Relaxed point defects in LuAl3 (Pm-3m)

Each is one defect in a periodic cell, named by the atoms that it adds and removes. Nearby atoms may have rearranged, and its site needn't be the most stable one. Unless it was free, the lattice is the bulk crystal's, which may come from another functional.

One Lu vacancy (Al36Lu11), relaxed in r2SCAN:
47
Lattice="4.1595 8.3189 4.1595 4.1595 4.1595 -8.3189 -8.3189 4.1595 4.1595" pbc="T T T"
Al 2.145 4.159 -6.304
Al 4.159 6.169 -6.308
Al 2.08 2.08 -4.159
Lu 0.001 4.159 -4.16
Al 2.086 6.229 -4.166
Lu 0.015 8.311 -4.167
Lu 4.162 8.319 -4.162
Al 6.308 10.469 -4.159
Al -2.08 4.159 -2.08
Al 2.07 4.154 -2.072
Al -0.006 6.245 -2.09
Al 4.159 6.239 -2.08
Al -2.149 8.309 -2.149
Al 2.079 8.319 -2.079
Al -0.005 10.387 -2.091
Al 4.166 10.409 -2.086
Al 2.072 12.484 -2.07
Al -0.001 2.017 -2.012
Al -2.012 2.017 -0.001
Lu -4.16 4.159 0.001
Lu 0.004 4.186 0.004
Al -2.09 6.245 -0.006
Al 2.091 6.251 0.005
Lu -4.167 8.311 0.015
Lu 0 8.319 0
Lu 4.167 8.327 -0.015
Al -2.091 10.387 -0.005
Al 2.09 10.393 0.006
Lu -0.004 12.452 -0.004
Al 2.012 14.621 0.001
Al 0.001 14.621 2.012
Al -4.159 2.08 2.08
Al -6.304 4.159 2.145
Al -2.072 4.154 2.07
Al 2.08 4.159 2.08
Al -4.166 6.229 2.086
Al 0.005 6.251 2.091
Al -2.079 8.319 2.079
Al 2.149 8.329 2.149
Al 0.006 10.393 2.09
Al -2.07 12.484 2.072
Al -6.308 6.169 4.159
Al -2.08 6.239 4.159
Lu -4.162 8.319 4.162
Lu -0.015 8.327 4.167
Al -2.086 10.409 4.166
Al -4.159 10.469 6.308

One Al vacancy (Al35Lu12), relaxed in r2SCAN:
47
Lattice="4.1595 8.3189 4.1595 4.1595 4.1595 -8.3189 -8.3189 4.1595 4.1595" pbc="T T T"
Lu 4.158 4.169 -8.311
Al 2.075 4.18 -6.239
Al 2.08 2.085 -4.16
Al 2.078 6.239 -4.181
Lu 0 8.319 -4.159
Lu 4.161 8.309 -4.168
Al 2.085 10.393 -4.157
Al 6.239 10.399 -4.159
Lu -0.004 4.157 -4.148
Al -2.079 4.158 -2.073
Al 2.08 4.159 -2.08
Al 0.002 6.244 -2.085
Al 4.164 6.241 -2.111
Al -4.167 6.269 -2.081
Al -2.077 8.338 -2.081
Al 2.084 8.318 -2.084
Al 0.036 10.398 -2.078
Al 4.173 10.405 -2.077
Al -2.075 12.458 -2.08
Al 2.08 12.478 -2.08
Al -0.005 2.078 -2.048
Al -2.084 2.08 0.026
Lu 0 4.15 0.01
Al -2.08 6.239 0
Al 2.08 6.234 0
Lu -4.159 8.328 -0.01
Lu 0.007 8.312 0.004
Lu 4.159 8.319 0
Al -2.076 10.398 -0.026
Al 2.084 10.399 -0.002
Lu 0.006 12.484 0.003
Al 2.075 14.564 -0.003
Al -2.082 4.14 2.081
Al -6.244 4.161 2.084
Al -4.162 6.234 2.085
Al 0.008 6.21 2.081
Al -2.08 8.32 2.073
Al 2.082 8.32 2.087
Al 0 10.399 2.08
Al -2.082 12.477 2.073
Lu -4.155 8.321 4.148
Al -6.237 6.239 4.181
Lu -0.006 8.314 4.157
Al -2.084 10.399 4.161
Lu -0.007 12.486 4.155
Al -4.173 10.392 6.236
Al -0.036 10.399 6.238
